Relaxed structures from a DFT study of interstitial C in Ge4Se3S (P-1)

They can include metastable forms and reference structures, such as a clean host or a free molecule. Learned potentials proposed many of the starting structures, and made any amorphous part.

A periodic cell (CGe72S18Se54, charge +2), relaxed in r2SCAN+rVV10:
145
Lattice="7.2487 8.5952 -10.8559 7.1351 8.7137 10.8612 10.3895 -8.62 10.8881" pbc="T T T"
Se 7.922 9.386 -7.061
S 5.456 6.331 -7.007
Ge 7.783 6.625 -6.608
Ge 7.571 4.604 -4.125
Ge 13.417 4.601 -4.089
Ge 10.086 7.562 -4.11
Se 10.084 5.012 -3.834
S 12.458 7.939 -3.763
Se 9.193 10.795 -3.797
Se 7.081 5.101 -1.655
Se 10.576 2.13 -1.646
Se 4.674 2.201 -1.641
Se 12.986 5.044 -1.586
Se 9.538 7.885 -1.614
Se 11.954 10.835 -1.601
Ge 2.154 1.85 -1.449
Ge 8.053 1.824 -1.419
Ge 13.901 1.829 -1.399
Ge 4.566 4.739 -1.383
Ge 7.01 7.621 -1.431
Ge 12.873 7.587 -1.383
Ge 11.75 13.382 -1.398
Ge 10.475 4.663 -1.327
Ge 9.49 10.409 -1.221
Ge 17.737 0.98 1.217
Ge 6.032 1.019 1.395
Ge 11.822 1.011 1.408
Ge 8.471 3.899 1.444
Ge 14.221 3.918 1.37
Ge 16.704 6.723 1.428
Ge 10.842 6.808 1.372
Ge 13.264 9.683 1.442
Ge 15.573 12.628 1.37
Se 9.282 0.671 1.598
Se 17.709 3.492 1.613
Se 8.329 6.445 1.623
Se 10.738 9.349 1.645
Se 13.082 12.226 1.637
Se 3.493 0.663 1.725
Se 5.936 3.571 1.661
Se 11.736 3.579 1.654
Se 14.192 6.445 1.675
Se 16.643 9.243 1.742
Se 15.492 15.164 1.747
Se 15.322 0.666 1.765
S 4.102 -2.271 3.832
S 9.901 -2.249 3.796
S 8.891 3.529 3.813
S 3.075 3.57 3.832
S 14.64 3.573 3.811
Se 5.383 6.497 3.848
S 7.818 9.326 3.8
S 13.668 9.332 3.824
Se 6.429 0.671 3.875
Se 12.123 0.724 3.863
Ge 16.916 3.748 3.882
Se 11.216 6.485 3.877
Se 16.008 12.248 3.875
Se 17.179 6.239 3.98
Ge 6.489 -1.88 4.143
Ge 9.009 1.086 4.104
Ge 5.485 3.962 4.147
Ge 7.911 6.907 4.113
Ge 10.194 9.704 4.137
Ge 12.632 12.594 4.14
Ge 18.55 12.612 4.144
Ge 12.257 -1.759 4.179
Ge 3.278 1.192 4.217
Ge 11.253 3.918 4.153
Ge 13.721 6.908 4.174
Ge 16.034 9.701 4.206
Ge 15.008 1.178 4.274
C 17.025 1.927 4.75
Ge 14.446 -1.008 6.678
Ge 17.295 1.602 6.725
Ge 10.934 1.782 6.711
Ge 15.765 7.588 6.739
Ge 12.339 10.539 6.737
Ge 18.254 10.498 6.732
Ge 12.021 -3.988 6.759
Ge 8.636 -1.02 6.756
Ge 5.181 1.765 6.759
Ge 7.575 4.749 6.762
Ge 13.385 4.801 6.759
Ge 19.35 4.804 6.785
Ge 9.875 7.572 6.768
Ge 21.645 7.58 6.812
Se 8.69 -3.578 7.013
Se 14.556 -3.553 7.01
S 16.975 -0.652 6.978
Se 13.454 2.231 6.967
S 15.792 5.163 7.034
Se 18.295 7.945 7.031
Se 12.405 7.989 7.029
S 11.03 -0.648 7.066
Se 7.662 2.196 7.069
S 9.945 5.142 7.086
S 21.703 5.142 7.115
S 14.729 10.907 7.066
S 20.626 10.887 7.092
Se 16.403 2.278 8.905
Se 9.187 -6.439 9.245
Se 14.011 -0.662 9.184
Se 10.58 2.224 9.229
Se 12.904 5.11 9.243
Se 18.784 5.093 9.245
Se 15.315 7.992 9.235
Se 11.604 -3.539 9.26
Se 8.158 -0.695 9.261
Se 7.024 5.112 9.25
Se 9.444 8.02 9.26
Se 21.197 8.004 9.299
Ge 11.468 -0.995 9.43
Ge 13.9 1.86 9.415
Ge 16.254 4.806 9.359
Ge 9.089 -3.893 9.497
Ge 10.385 4.763 9.451
Ge 6.939 7.645 9.51
Ge 12.807 7.646 9.53
Ge 18.684 7.641 9.549
Ge 8.085 1.841 9.567
Ge 15.384 -1.799 12.235
Ge 14.226 3.942 12.241
Ge 13.084 -4.745 12.348
Ge 11.906 1.004 12.337
Ge 17.787 1.062 12.329
Ge 20.116 4.004 12.254
Ge 16.619 6.84 12.293
Ge 10.781 6.837 12.352
Ge 22.547 6.827 12.367
Se 12.872 -2.219 12.516
Se 15.261 0.738 12.502
Se 11.721 3.542 12.515
Se 17.603 3.595 12.466
Se 14.104 6.482 12.514
Se 20.026 6.532 12.574
S 12.357 0.621 14.695
Se 14.635 3.619 14.737
Se 20.507 3.625 14.746
Ge 12.505 -1.8 15.013
Ge 14.739 1.067 15.003
Ge 17.157 4.052 14.962
Ge 16.864 1.908 17.619
Se 16.92 -0.645 17.911
S 19.242 2.29 17.948

A periodic cell (CGe32S8Se24, charge +2), relaxed in r2SCAN+rVV10:
65
Lattice="-11.7588 0.0165 -0.0215 3.5389 -2.9523 -10.8487 -3.7098 -11.5476 0.0072" pbc="T T T"
Ge -10.937 -14.099 -10.222
Ge -5.998 -13.258 -9.718
Ge -7.025 -7.711 -9.615
Ge -1.073 -7.61 -9.601
Ge -3.502 -10.488 -9.468
Ge -4.462 -4.8 -9.356
Ge 1.516 -4.838 -9.361
Ge -9.28 -10.733 -9.323
Se -9.499 -8.159 -9.255
Se -6.06 -10.764 -9.233
Se -3.586 -7.958 -9.245
Se -1.047 -5.064 -9.243
Se -7.025 -5.029 -9.158
Se -8.487 -13.789 -9.082
Se -2.174 -13.738 -9.05
Se -0.133 -11.261 -9.018
C -12.04 -13.204 -8.733
Se -1.798 -2.148 -7.169
S -3.107 -10.825 -7.057
Se -0.665 -7.996 -7.081
Se -6.551 -7.9 -7.088
S -8.884 -10.86 -6.954
S -9.933 -5.212 -7.029
S -4.013 -5.102 -7.033
Se -7.73 -2.176 -6.907
Ge -1.626 -4.674 -6.757
Ge -6.476 -10.434 -6.686
Ge -9.9 -7.647 -6.743
Ge -4.008 -7.524 -6.736
Ge -3.076 -13.208 -6.571
Ge -0.759 -10.468 -6.557
Ge -7.598 -4.767 -6.616
Ge -8.863 -13.228 -6.458
Ge -8.958 -1.189 -4.297
Ge -10.223 -9.718 -4.164
Ge -2.057 -6.901 -4.157
Ge -11.31 -3.991 -4.2
Ge -4.446 -9.68 -4.15
Ge -7.922 -6.915 -4.134
Ge -5.451 -3.961 -4.102
Ge -3.175 -1.186 -4.119
Se -10.162 -12.268 -3.874
Se -4.373 -12.257 -3.936
S -2.03 -9.334 -3.887
Se -11.286 -6.524 -3.883
S -8.92 -3.612 -3.866
S -7.844 -9.338 -3.819
Se -5.404 -6.497 -3.842
S -3.068 -3.584 -3.803
Se -9.392 -0.727 -1.858
Se -10.786 -9.36 -1.654
Se -8.369 -6.438 -1.651
Se -11.837 -3.595 -1.7
Ge -13.292 -9.734 -1.585
Se -4.892 -9.375 -1.637
Se -2.478 -6.493 -1.644
Se -5.965 -3.588 -1.621
Se -3.525 -0.674 -1.642
Ge -7.403 -9.681 -1.451
Ge -8.504 -3.896 -1.467
Ge -0.135 -1.098 -1.487
Ge -10.877 -6.809 -1.381
Ge -2.601 -3.952 -1.428
Ge -4.977 -6.851 -1.345
Ge -6.027 -1.071 -1.339

A periodic cell (CGe32S8Se24), relaxed in r2SCAN+rVV10:
65
Lattice="-11.7588 0.0165 -0.0215 3.5389 -2.9523 -10.8487 -3.7098 -11.5476 0.0072" pbc="T T T"
Ge -11.779 -13.4 -9.568
Ge -5.892 -13.418 -9.556
Ge -1.037 -7.601 -9.56
Ge -9.306 -10.588 -9.454
Ge -3.43 -10.591 -9.466
Ge -6.95 -7.657 -9.487
Ge 1.289 -4.76 -9.485
Ge -4.532 -4.797 -9.387
Se -8.394 -13.818 -9.269
Se -9.429 -8.048 -9.262
Se -7.055 -5.126 -9.282
Se -2.517 -13.781 -9.232
Se -5.965 -10.878 -9.23
Se -0.073 -10.895 -9.232
Se -3.535 -8.041 -9.212
Se -1.208 -5.092 -9.18
S -8.86 -10.934 -7.069
S -2.993 -10.863 -7.087
Se -0.679 -7.964 -7.055
S -9.992 -5.121 -7.129
Se -7.651 -2.201 -7.07
Se -6.609 -7.96 -6.985
S -4.163 -5.02 -6.999
Se -1.768 -2.159 -7.046
Ge -7.638 -4.73 -6.82
Ge -8.82 -13.354 -6.746
Ge -2.957 -13.269 -6.719
Ge -6.479 -10.536 -6.722
Ge -0.602 -10.511 -6.717
Ge -9.931 -7.529 -6.749
Ge -1.731 -4.677 -6.63
Ge -4.221 -7.339 -6.286
Ge -10.215 -9.869 -4.179
Ge -4.323 -9.709 -4.159
Ge -3.104 -1.223 -4.163
Ge -9.159 -1.129 -4.15
Ge -8.061 -7.038 -4.138
Ge -1.973 -6.874 -4.11
S -8.243 -4.217 -4.053
Ge -5.526 -3.824 -4.131
Ge 0.362 -3.775 -4.146
Se -4.292 -12.248 -3.869
Se -5.476 -6.454 -3.944
Se -11.233 -6.379 -3.88
C -9.458 -3.144 -3.9
Se -10.281 -12.396 -3.805
S -7.839 -9.529 -3.807
S -1.948 -9.305 -3.821
S -2.941 -3.603 -3.832
Se -10.779 -9.365 -1.704
Se -4.87 -9.356 -1.69
Se -11.775 -3.505 -1.676
Se -3.539 -0.766 -1.651
Se -9.485 -0.655 -1.671
Se -8.295 -6.65 -1.576
Se -2.456 -6.429 -1.648
Se -5.817 -3.663 -1.573
Ge -13.294 -9.667 -1.475
Ge -2.565 -3.867 -1.478
Ge -7.402 -9.768 -1.448
Ge -10.828 -6.845 -1.377
Ge -4.948 -6.832 -1.417
Ge -6.032 -1.14 -1.303
Ge -0.211 -1.017 -1.341
Ge -8.137 -4.278 -0.62

A periodic cell (CGe32S8Se24), relaxed in r2SCAN+rVV10:
65
Lattice="-11.7588 0.0165 -0.0215 3.5389 -2.9523 -10.8487 -3.7098 -11.5476 0.0072" pbc="T T T"
Ge -11.861 -13.334 -9.66
Ge -5.983 -13.392 -9.53
Ge -6.997 -7.666 -9.465
Ge -9.335 -10.59 -9.367
Ge -3.42 -10.552 -9.351
Ge -1.073 -7.533 -9.443
Ge -4.553 -4.813 -9.425
Ge 1.329 -4.685 -9.427
Se -8.522 -13.826 -9.327
Se -5.977 -10.841 -9.271
Se -3.591 -7.99 -9.253
Se -1.202 -4.961 -9.286
Se -9.488 -8.053 -9.175
Se -7.066 -5.121 -9.206
Se -2.535 -13.713 -9.122
Se -0.1 -10.916 -9.041
S -4.087 -5.173 -7.07
S -9.979 -5.078 -7.078
Se -7.593 -2.25 -7.103
S -8.77 -10.994 -7.037
S -3.092 -10.819 -6.978
Se -6.532 -7.972 -6.99
Se -0.78 -7.694 -6.982
Se -2.105 -2.094 -7.032
Ge -6.411 -10.528 -6.771
Ge -3.994 -7.581 -6.756
Ge -1.734 -4.652 -6.772
Ge -4.732 -1.857 -6.768
Ge -10.084 -7.486 -6.703
Ge -7.633 -4.812 -6.708
Ge -2.825 -13.275 -6.583
Ge -12.415 -10.737 -6.543
C -12.633 -12.786 -6.131
Ge -10.24 -9.71 -4.221
Ge -4.412 -9.713 -4.152
Ge -7.907 -6.96 -4.179
Ge -2.078 -6.877 -4.169
Ge -5.42 -3.996 -4.151
Ge 0.4 -3.965 -4.179
Ge -8.583 -1.486 -4.201
Ge -3.088 -1.193 -4.179
Se -4.301 -12.274 -3.897
S -2.026 -9.291 -3.858
Se -11.299 -6.47 -3.854
Se -10.031 -12.308 -3.839
S -7.859 -9.365 -3.801
Se -5.396 -6.527 -3.825
S -8.855 -3.708 -3.815
S -3.042 -3.592 -3.78
Se -9.448 -0.677 -2.019
Se -10.797 -9.327 -1.706
Se -11.817 -3.569 -1.678
Se -3.519 -0.695 -1.658
Ge -13.296 -9.675 -1.565
Se -4.902 -9.356 -1.612
Se -8.362 -6.482 -1.649
Se -2.482 -6.48 -1.62
Se -5.908 -3.628 -1.621
Ge -7.423 -9.707 -1.418
Ge -2.586 -3.944 -1.391
Ge -0.165 -1.074 -1.437
Ge -10.874 -6.809 -1.333
Ge -4.988 -6.826 -1.301
Ge -8.413 -3.982 -1.333
Ge -5.991 -1.114 -1.23

A periodic cell (CGe32S8Se24), relaxed in r2SCAN+rVV10:
65
Lattice="-11.7588 0.0165 -0.0215 3.5389 -2.9523 -10.8487 -3.7098 -11.5476 0.0072" pbc="T T T"
C -7.095 -9.721 -9.881
Ge -11.854 -13.275 -9.672
Ge -5.954 -13.451 -9.579
Ge -1.097 -7.632 -9.591
Ge -9.059 -10.449 -9.483
Ge 1.368 -4.797 -9.489
Ge -3.123 -10.638 -9.444
Ge -4.423 -4.934 -9.438
Se -2.549 -13.809 -9.256
Se -0.341 -10.81 -9.28
Se -3.585 -8.102 -9.283
Se -6.952 -5.409 -9.328
Se -1.157 -5.093 -9.276
Se -8.401 -13.926 -9.241
Se -9.644 -7.985 -9.245
Ge -7.278 -7.897 -9.091
Se -5.85 -10.861 -8.933
Se -7.625 -2.204 -7.165
S -8.856 -10.904 -7.091
Se -0.829 -7.961 -7.056
S -4.018 -5.234 -7.066
S -9.958 -5.035 -7.121
Se -1.762 -2.214 -7.064
S -3.031 -10.933 -7.037
Ge -8.843 -13.332 -6.764
Ge -0.643 -10.531 -6.781
Se -6.572 -8.032 -6.81
Ge -3.902 -7.642 -6.757
Ge -1.642 -4.765 -6.769
Ge -7.567 -4.739 -6.82
Ge -2.946 -13.364 -6.735
Ge -6.586 -10.56 -6.428
Ge -10.166 -7.371 -6.411
Ge -1.997 -6.983 -4.219
Ge 0.472 -3.979 -4.247
Ge -5.421 -3.939 -4.168
Ge -8.985 -1.133 -4.183
Ge -4.326 -9.761 -4.136
Se -11.234 -6.503 -4.128
Ge -3.111 -1.194 -4.149
Ge -10.32 -9.615 -4.002
Ge -8.016 -6.837 -4.021
Se -10.2 -12.182 -3.866
Se -5.451 -6.469 -3.851
S -8.891 -3.564 -3.875
Se -4.303 -12.295 -3.847
S -1.94 -9.392 -3.81
S -3.032 -3.605 -3.814
S -7.935 -9.264 -3.749
Se -4.898 -9.353 -1.662
Se -2.41 -6.52 -1.716
Se -11.782 -3.631 -1.746
Se -5.966 -3.525 -1.691
Se -9.427 -0.683 -1.684
Se -3.559 -0.658 -1.667
Se -8.332 -6.404 -1.552
Se -10.782 -9.284 -1.5
Ge -8.487 -3.847 -1.489
Ge -13.314 -9.672 -1.413
Ge -7.419 -9.679 -1.403
Ge -4.92 -6.817 -1.382
Ge -2.521 -3.998 -1.436
Ge -0.147 -1.13 -1.362
Ge -6.057 -1.012 -1.387
Ge -10.824 -6.711 -1.138

A periodic cell (CGe32S8Se24, charge -1, atomic moments summing to 0.6 μB), relaxed in r2SCAN+rVV10:
65
Lattice="-11.7588 0.0165 -0.0215 3.5389 -2.9523 -10.8487 -3.7098 -11.5476 0.0072" pbc="T T T"
Ge -4.554 -4.786 -9.655
Ge -1.175 -7.641 -9.596
Ge -11.708 -13.381 -9.476
Ge -5.83 -13.447 -9.468
Ge -7.031 -7.572 -9.531
Ge -3.487 -10.603 -9.36
Ge 1.264 -4.751 -9.417
Se -2.477 -13.727 -9.26
Ge -9.33 -10.385 -9.309
Se -9.544 -7.813 -9.259
Se -1.291 -5.121 -9.271
Se -8.33 -13.857 -9.213
Se -0.094 -10.857 -9.213
Se -3.641 -8.058 -9.173
Se -7.039 -5.055 -9.211
Se -6.003 -10.94 -9.116
S -4.039 -5.164 -7.2
S -10.406 -4.95 -7.056
S -2.984 -10.903 -7.01
S -9.048 -10.548 -6.991
Se -0.696 -7.996 -7.048
Se -6.572 -7.928 -7.013
Se -1.605 -2.289 -6.987
Se -7.613 -2.141 -6.983
Ge -2.828 -13.327 -6.751
Ge -10 -7.347 -6.758
Ge -12.33 -10.503 -6.747
Ge -4.087 -7.594 -6.683
Ge -1.187 -4.811 -6.722
Ge -7.248 -4.698 -6.702
Ge -5.035 -2.152 -6.715
Ge -6.735 -10.466 -6.636
C -5.258 -4.201 -6.394
Ge -5.263 -4.13 -4.281
Ge -10.266 -9.79 -4.176
Ge -4.357 -9.757 -4.172
Ge -7.958 -6.939 -4.182
Ge -8.974 -1.19 -4.161
Ge -3.108 -1.184 -4.223
Ge -2.033 -6.944 -4.133
Ge -11.3 -3.96 -4.115
Se -5.37 -6.579 -3.887
S -2.979 -3.64 -3.873
Se -10.178 -12.331 -3.809
Se -4.296 -12.291 -3.841
S -7.882 -9.365 -3.814
S -1.983 -9.361 -3.788
Se -11.276 -6.494 -3.805
S -8.929 -3.59 -3.769
Se -4.906 -9.368 -1.667
Se -9.463 -0.664 -1.658
Se -3.559 -0.705 -1.669
Se -10.775 -9.372 -1.641
Se -8.327 -6.475 -1.632
Se -2.481 -6.473 -1.618
Se -11.89 -3.561 -1.647
Se -5.99 -3.596 -1.564
Ge -2.657 -3.935 -1.461
Ge -13.298 -9.673 -1.429
Ge -7.426 -9.721 -1.435
Ge -8.474 -3.94 -1.381
Ge -10.818 -6.856 -1.29
Ge -4.978 -6.851 -1.348
Ge -6.051 -1.083 -1.309
Ge -0.217 -1.044 -1.344

A periodic cell (CGe32S8Se24, charge +2), relaxed in HSE06:
65
Lattice="-11.7588 0.0165 -0.0215 3.5389 -2.9523 -10.8487 -3.7098 -11.5476 0.0072" pbc="T T T"
Ge -11.892 -13.369 -9.642
Ge -5.775 -13.48 -9.503
Ge -1.175 -7.641 -9.473
Ge -4.585 -4.875 -9.468
Ge -9.337 -10.594 -9.379
Ge -3.461 -10.501 -9.415
Ge -7.003 -7.666 -9.439
Ge 1.212 -4.767 -9.415
Se -8.371 -13.883 -9.314
Se -2.605 -13.739 -9.252
Se -1.325 -5.109 -9.276
Se -5.954 -10.958 -9.221
Se -0.11 -10.88 -9.213
Se -9.485 -8.059 -9.117
Se -3.671 -7.962 -9.149
Se -7.054 -5.125 -9.066
S -10.396 -4.996 -7.064
Se -7.789 -2.15 -7.06
Ge -5.405 -2.035 -7.071
S -8.799 -11.254 -6.962
S -3.042 -10.852 -7.042
Se -6.609 -8.136 -6.96
Se -0.761 -7.976 -6.989
S -4.109 -4.943 -7.013
Se -1.696 -2.267 -7.019
Ge -2.945 -13.261 -6.728
Ge -6.405 -10.7 -6.717
Ge -0.658 -10.498 -6.709
Ge -10.073 -7.343 -6.655
Ge -1.223 -4.787 -6.726
Ge -4.164 -7.607 -6.607
Ge -7.296 -4.6 -6.574
C -5.293 -3.883 -6.194
Ge -10.233 -9.701 -4.176
Ge -7.981 -6.919 -4.182
Ge -4.995 -4.162 -4.203
Ge -6.777 -12.652 -4.109
Ge -4.304 -9.742 -4.142
Ge -2.008 -6.937 -4.112
Ge 0.421 -3.959 -4.11
Ge -9.023 -1.112 -4.131
Se -10.196 -12.232 -3.905
Se -5.33 -6.527 -3.923
S -8.978 -3.542 -3.854
Se -4.283 -12.265 -3.818
S -1.944 -9.359 -3.789
S -7.853 -9.324 -3.797
Se -11.254 -6.482 -3.833
S -2.858 -3.581 -3.767
Se -5.962 -3.545 -2.052
Se -10.754 -9.369 -1.68
Se -4.886 -9.334 -1.67
Se -8.325 -6.438 -1.662
Se -3.55 -0.651 -1.656
Se -2.41 -6.492 -1.59
Se -11.804 -3.577 -1.627
Se -9.422 -0.667 -1.637
Ge -13.276 -9.673 -1.452
Ge -8.48 -3.913 -1.548
Ge -6.044 -1.04 -1.473
Ge -7.418 -9.655 -1.435
Ge -10.815 -6.847 -1.32
Ge -4.906 -6.822 -1.302
Ge -2.537 -3.976 -1.299
Ge -0.156 -1.062 -1.313

A periodic cell (CGe32S8Se24, charge +1, net moment 1 μB), relaxed in HSE06:
65
Lattice="-11.7588 0.0165 -0.0215 3.5389 -2.9523 -10.8487 -3.7098 -11.5476 0.0072" pbc="T T T"
Ge -5.844 -13.454 -9.474
Ge -11.783 -13.381 -9.55
Ge -1.151 -7.656 -9.485
Ge -7.017 -7.563 -9.487
Ge -4.58 -4.776 -9.49
Ge -9.31 -10.458 -9.362
Ge -3.473 -10.539 -9.388
Ge 1.22 -4.75 -9.437
Se -2.533 -13.732 -9.262
Se -1.321 -5.125 -9.301
Se -8.369 -13.834 -9.15
Se -5.973 -10.93 -9.173
Se -0.092 -10.868 -9.231
Se -3.643 -7.989 -9.175
Se -9.517 -7.888 -9.233
Se -7.06 -5.034 -9.111
S -10.408 -4.981 -7.079
S -2.993 -10.882 -7.038
S -8.937 -10.799 -7.04
Se -6.596 -7.973 -6.998
Se -0.724 -7.987 -7.006
S -4.137 -5.073 -7.027
Se -1.642 -2.29 -7.007
Se -7.697 -2.114 -7.001
Ge -2.883 -13.294 -6.752
Ge -6.622 -10.521 -6.702
Ge -0.604 -10.516 -6.74
Ge -4.125 -7.614 -6.659
Ge -10.03 -7.345 -6.74
Ge -1.183 -4.802 -6.748
Ge -5.221 -2.036 -6.724
Ge -7.325 -4.587 -6.62
C -5.34 -4.107 -6.162
Ge -4.321 -9.783 -4.159
Ge -10.269 -9.678 -4.183
Ge -7.969 -6.926 -4.171
Ge -5.008 -4.322 -4.187
Ge -3.087 -1.173 -4.207
Ge -9.043 -1.114 -4.152
Ge -2.006 -6.973 -4.129
Ge 0.409 -3.981 -4.117
Se -10.219 -12.215 -3.921
S -8.993 -3.548 -3.86
Se -4.3 -12.317 -3.829
S -1.955 -9.38 -3.779
S -7.878 -9.319 -3.811
Se -5.32 -6.664 -3.83
Se -11.254 -6.498 -3.823
S -2.889 -3.646 -3.785
Se -5.975 -3.583 -2.073
Se -10.762 -9.379 -1.659
Se -4.879 -9.405 -1.66
Se -8.334 -6.443 -1.656
Se -3.574 -0.671 -1.717
Se -2.405 -6.523 -1.596
Ge -8.483 -3.921 -1.555
Se -11.812 -3.589 -1.641
Se -9.452 -0.678 -1.639
Ge -6.053 -1.064 -1.495
Ge -13.285 -9.686 -1.428
Ge -7.417 -9.686 -1.445
Ge -10.827 -6.856 -1.3
Ge -2.54 -4.012 -1.295
Ge -0.19 -1.068 -1.324
Ge -4.886 -6.909 -1.225

A periodic cell (CGe32S8Se24), relaxed in HSE06:
65
Lattice="-11.7588 0.0165 -0.0215 3.5389 -2.9523 -10.8487 -3.7098 -11.5476 0.0072" pbc="T T T"
Ge -11.737 -13.393 -9.483
Ge -5.868 -13.447 -9.458
Ge -1.131 -7.675 -9.477
Ge -7.018 -7.524 -9.501
Ge -4.577 -4.772 -9.513
Ge -3.496 -10.57 -9.357
Ge 1.215 -4.734 -9.441
Se -2.508 -13.718 -9.264
Ge -9.33 -10.375 -9.326
Se -9.534 -7.798 -9.296
Se -1.329 -5.142 -9.322
Se -0.104 -10.859 -9.241
Se -3.623 -8.016 -9.177
Se -8.355 -13.853 -9.114
Se -6.011 -10.926 -9.137
Se -7.056 -5.017 -9.113
S -4.127 -5.12 -7.06
S 1.303 -4.973 -7.069
S -2.971 -10.906 -7.025
S -9.065 -10.552 -7.019
Se -0.691 -7.999 -7.005
Se -6.58 -7.932 -7.01
Se -1.621 -2.303 -7.002
Se -7.661 -2.111 -6.981
Ge -2.851 -13.326 -6.759
Ge -12.328 -10.523 -6.773
Ge -9.997 -7.322 -6.786
Ge -1.211 -4.823 -6.769
Ge -6.76 -10.468 -6.679
Ge -4.108 -7.593 -6.677
Ge -7.323 -4.643 -6.594
Ge -5.11 -2.107 -6.612
C -5.343 -4.155 -6.194
Ge -3.068 -1.182 -4.25
Ge -12.757 -12.658 -4.162
Ge -4.315 -9.797 -4.163
Ge -10.292 -9.675 -4.179
Ge -7.971 -6.938 -4.188
Ge -5.003 -4.362 -4.233
Ge -2.008 -6.977 -4.136
Ge 0.397 -3.98 -4.123
Se -10.227 -12.208 -3.916
S -9.004 -3.544 -3.869
Se -4.272 -12.328 -3.812
S -1.953 -9.376 -3.769
S -7.894 -9.33 -3.814
Se -5.317 -6.695 -3.818
Se -11.259 -6.498 -3.812
S -2.89 -3.665 -3.801
Se -5.969 -3.598 -2.112
Se -4.881 -9.419 -1.659
Se -8.334 -6.441 -1.663
Se -3.573 -0.678 -1.724
Se -10.763 -9.38 -1.642
Se -2.412 -6.526 -1.596
Ge -8.469 -3.919 -1.569
Se -11.812 -3.592 -1.647
Se -9.446 -0.677 -1.636
Ge -6.047 -1.079 -1.5
Ge -13.285 -9.69 -1.408
Ge -7.421 -9.701 -1.444
Ge -10.825 -6.853 -1.288
Ge -2.546 -4.013 -1.302
Ge -0.182 -1.07 -1.309
Ge -4.891 -6.925 -1.218

A periodic cell (CGe32S8Se24, charge -1, net moment 1 μB), relaxed in HSE06:
65
Lattice="-11.7588 0.0165 -0.0215 3.5389 -2.9523 -10.8487 -3.7098 -11.5476 0.0072" pbc="T T T"
Ge -5.811 -13.504 -9.62
Ge -11.759 -13.404 -9.575
Ge -6.912 -7.67 -9.55
Ge -1.03 -7.683 -9.505
Se -5.894 -10.975 -9.368
Ge -9.14 -10.698 -9.39
Ge -3.365 -10.609 -9.42
Ge -4.507 -4.895 -9.444
Ge 1.371 -4.72 -9.399
Se -8.307 -13.897 -9.33
Se -2.51 -13.726 -9.265
Se -9.374 -8.135 -9.271
Se -3.533 -8.046 -9.252
Se 0.046 -10.921 -9.216
Se -7.032 -5.153 -9.237
Se -1.151 -5.156 -9.215
C -8.569 -11.142 -7.452
S -3.138 -10.902 -7.093
Se -6.538 -8.113 -7.083
S -4.06 -5.213 -7.092
S -9.967 -4.957 -7.106
Se -1.759 -2.245 -7.086
Se -7.54 -2.132 -7.101
Ge -6.575 -10.702 -6.956
Se -0.59 -8.025 -7.025
Ge -8.712 -13.167 -6.949
Ge -2.968 -13.27 -6.757
Ge -12.259 -10.577 -6.759
Ge -4.016 -7.651 -6.768
Ge -9.781 -7.623 -6.81
Ge -7.616 -4.673 -6.766
Ge -1.687 -4.779 -6.742
S -9.655 -10.206 -6.507
Ge -4.324 -9.763 -4.173
Ge -1.992 -6.981 -4.176
Ge -11.298 -3.998 -4.18
Ge -5.437 -3.975 -4.191
Ge -8.984 -1.158 -4.18
Ge -3.106 -1.169 -4.233
Ge -7.909 -6.947 -4.136
Ge -10.211 -9.755 -3.984
Se -4.289 -12.304 -3.876
Se -5.384 -6.518 -3.873
Se -10.164 -12.293 -3.815
S -1.946 -9.374 -3.776
Se -11.246 -6.536 -3.822
S -8.919 -3.576 -3.839
S -3.053 -3.58 -3.848
S -7.843 -9.348 -3.727
Se -4.855 -9.382 -1.668
Se -2.457 -6.478 -1.694
Se -11.846 -3.593 -1.695
Se -5.951 -3.613 -1.686
Se -9.432 -0.699 -1.676
Se -3.531 -0.711 -1.696
Se -8.336 -6.456 -1.641
Se -10.758 -9.371 -1.511
Ge -8.474 -3.925 -1.465
Ge -2.606 -3.946 -1.482
Ge -13.286 -9.717 -1.418
Ge -7.359 -9.733 -1.384
Ge -4.948 -6.856 -1.374
Ge -0.173 -1.084 -1.374
Ge -10.832 -6.833 -1.299
Ge -6.016 -1.098 -1.344

A periodic cell (CGe32S8Se24, charge -2), relaxed in HSE06:
65
Lattice="-11.7588 0.0165 -0.0215 3.5389 -2.9523 -10.8487 -3.7098 -11.5476 0.0072" pbc="T T T"
Ge -5.787 -13.529 -9.591
Ge -11.761 -13.373 -9.57
Ge -9.098 -10.744 -9.508
Ge -1.028 -7.698 -9.486
Ge -6.942 -7.65 -9.547
Se -5.872 -10.991 -9.399
Ge -3.342 -10.642 -9.396
Ge -4.497 -4.913 -9.432
Ge 1.398 -4.722 -9.366
Se -8.284 -13.936 -9.332
Se -2.514 -13.722 -9.284
Se -9.386 -8.169 -9.273
Se 0.06 -10.899 -9.22
Se -3.532 -8.075 -9.249
Se -1.136 -5.157 -9.228
Se -7.036 -5.126 -9.236
C -8.598 -11.121 -7.6
S -3.144 -10.914 -7.078
Se -6.536 -8.1 -7.097
S -4.05 -5.229 -7.081
S -9.982 -4.915 -7.082
Se -1.736 -2.265 -7.064
Se -7.544 -2.115 -7.113
Ge -8.696 -13.105 -6.967
Ge -6.632 -10.714 -7.004
Se -0.592 -8.028 -7.011
Ge -2.939 -13.267 -6.776
Ge -12.161 -10.577 -6.76
Ge -9.761 -7.781 -6.8
Ge -4.014 -7.664 -6.772
Ge -1.666 -4.798 -6.758
Ge -7.648 -4.66 -6.768
S -9.635 -10.25 -6.482
Ge -4.322 -9.758 -4.179
Ge -1.981 -6.996 -4.201
Ge -11.291 -4.001 -4.194
Ge -5.449 -3.956 -4.186
Ge -8.989 -1.161 -4.173
Ge -3.131 -1.144 -4.232
Ge -7.922 -6.934 -4.134
Ge -10.254 -9.721 -3.967
Se -4.305 -12.294 -3.859
Se -5.392 -6.505 -3.87
Se -10.184 -12.274 -3.773
S -1.947 -9.378 -3.776
Se -11.239 -6.535 -3.828
S -8.919 -3.583 -3.828
S -3.07 -3.56 -3.845
S -7.867 -9.329 -3.707
Se -4.861 -9.372 -1.673
Se -2.453 -6.461 -1.72
Se -11.85 -3.59 -1.703
Se -5.96 -3.608 -1.677
Se -9.441 -0.696 -1.678
Se -3.551 -0.687 -1.687
Se -8.327 -6.447 -1.646
Se -10.767 -9.373 -1.472
Ge -2.611 -3.938 -1.481
Ge -13.287 -9.698 -1.385
Ge -7.372 -9.71 -1.369
Ge -4.942 -6.846 -1.376
Ge -8.48 -3.924 -1.45
Ge -0.176 -1.08 -1.362
Ge -10.837 -6.839 -1.281
Ge -6.033 -1.092 -1.31
